Relaxed point defects in Ni2AlB2 (Cmmm)

Each is one defect in a periodic cell, named by the atoms that it adds and removes. Nearby atoms may have rearranged, and its site needn't be the most stable one. Unless it was free, the lattice is the bulk crystal's, which may come from another functional.

One Al vacancy (Al19B40Ni40), relaxed in r2SCAN:
99
Lattice="-7.3827 5.4867 5.6419 7.3827 -5.4867 5.6419 -14.7654 21.9467 0" pbc="T T T"
B -1.479 2.276 1.41
B -2.957 3.184 1.41
Al -2.965 5.477 1.41
B -5.907 7.763 1.41
Al -7.383 10.964 1.41
B -8.857 14.157 1.41
Al -11.81 16.45 1.41
B -11.825 18.753 1.41
B -13.29 19.71 1.41
Ni -0.029 1.602 2.815
Ni -4.437 3.917 2.827
Ni -1.48 3.916 2.813
Ni -4.438 7.037 2.828
Ni -5.907 9.386 2.833
Ni -8.852 12.522 2.82
Ni -10.334 14.889 2.813
Ni -13.29 18.004 2.803
Ni -10.334 18.012 2.813
Ni -14.795 20.326 2.815
Al 1.476 -0.01 4.071
B -1.479 2.286 4.232
B -2.952 3.182 4.23
B 0.004 3.189 4.226
Al -2.976 5.477 4.248
B -2.952 7.772 4.23
B -7.379 8.676 4.235
B -4.435 8.676 4.235
Al -7.384 10.964 4.232
B -10.335 13.259 4.232
B -7.379 13.252 4.236
B -11.817 14.163 4.226
B -8.861 14.155 4.23
Al -11.812 16.45 4.23
Al -8.838 16.45 4.248
B -14.762 18.738 4.225
B -11.817 18.738 4.225
B -13.29 19.669 4.184
Al -16.221 21.937 4.214
B -5.907 7.746 4.276
Al -5.907 5.477 4.391
Ni 2.945 -1.57 5.634
Ni 0.007 1.55 5.634
Ni -4.402 3.866 5.647
Ni -1.47 3.918 5.642
Ni -1.47 7.036 5.641
Ni -7.412 7.089 5.647
Ni -4.402 7.089 5.647
Ni -8.862 9.402 5.649
Ni -2.951 9.402 5.649
Ni -11.82 12.523 5.634
Ni -8.862 12.525 5.649
Ni -7.412 14.839 5.647
Ni -13.29 14.873 5.629
Ni -10.344 14.892 5.642
Ni -13.29 18.028 5.628
Ni -10.344 18.009 5.641
Ni -14.759 20.377 5.634
Ni -17.717 23.499 5.649
Ni -5.907 9.409 5.658
Ni -5.907 12.518 5.658
Al 1.476 -0.01 7.052
B -1.474 2.283 7.052
B -2.952 3.191 7.052
B 0.002 3.176 7.052
Al -3.023 5.477 7.052
B -5.907 7.704 7.052
B -2.952 7.763 7.052
B -7.371 8.661 7.052
B -4.443 8.661 7.052
Al -7.387 10.963 7.052
B -10.339 13.257 7.052
B -7.371 13.266 7.052
B -11.816 14.15 7.052
B -8.861 14.164 7.052
Al -11.813 16.451 7.052
Al -8.79 16.451 7.052
B -14.763 18.751 7.052
B -11.816 18.751 7.052
B -13.29 19.65 7.052
Al -16.231 21.937 7.052
Ni -5.907 9.409 8.445
Ni 0.007 1.55 8.469
Ni -4.402 3.866 8.457
Ni -1.47 3.918 8.462
Ni -4.402 7.089 8.457
Ni -8.862 12.525 8.455
Ni -10.344 14.892 8.462
Ni -13.29 18.028 8.476
Ni -10.344 18.009 8.462
Ni -14.759 20.377 8.469
B -5.907 7.746 9.827
B -1.479 2.286 9.872
B -2.952 3.182 9.873
Al -2.976 5.477 9.856
Al -7.384 10.964 9.872
B -8.861 14.155 9.873
Al -11.812 16.45 9.874
B -11.817 18.738 9.878
B -13.29 19.669 9.919
